Relaxed crystal structures

RbAu (Pm-3m), relaxed in PBE:
{"group": "Pm-3m", "cell": {"a": 4.195}, "sites": [["Rb", "1a", 0, 0, 0], ["Au", "1b", 0.5, 0.5, 0.5]]}

AuSnSb (P213), no spin, relaxed in r2SCAN:
{"group": "P2_13", "cell": {"a": 6.691}, "sites": [["Au", "4a", 0.0008, 0.0008, 0.0008], ["Sn", "4a", 0.6206, 0.6206, 0.6206], ["Sb", "4a", 0.3727, 0.3727, 0.3727]]}

Rb2SnTe5 (I4/mcm), relaxed in PBE:
{"group": "I4/mcm", "cell": {"a": 8.929, "c": 15.7}, "sites": [["Rb", "4a", 0, 0, 0.25], ["Rb", "4c", 0, 0, 0], ["Sn", "4b", 0, 0.5, 0.25], ["Te", "4d", 0, 0.5, 0], ["Te", "16l", 0.1733, 0.6733, 0.137]]}

Rb2Sn2Te3 (I213), relaxed in PBE:
{"group": "I2_13", "cell": {"a": 11.321}, "sites": [["Rb", "8a", 0.0414, 0.0414, 0.0414], ["Sn", "8a", 0.2501, 0.2501, 0.2501], ["Te", "12b", 0.3189, 0, 0.25]]}

Rb3Au3Bi2 (R-3m), relaxed in r2SCAN:
{"group": "R-3m", "cell": {"a": 6.544, "c": 22.333}, "sites": [["Rb", "3b", 0, 0, 0.5], ["Rb", "6c", 0, 0, 0.0785], ["Au", "9e", 0.5, 0, 0], ["Bi", "6c", 0, 0, 0.2434]]}

YAuSn (P63mc), no spin, relaxed in r2SCAN:
{"group": "P6_3mc", "cell": {"a": 4.669, "c": 7.481}, "sites": [["Y", "2a", 0, 0, 0.25], ["Au", "2b", "1/3", "2/3", 0.0789], ["Sn", "2b", "1/3", "2/3", 0.4751]]}
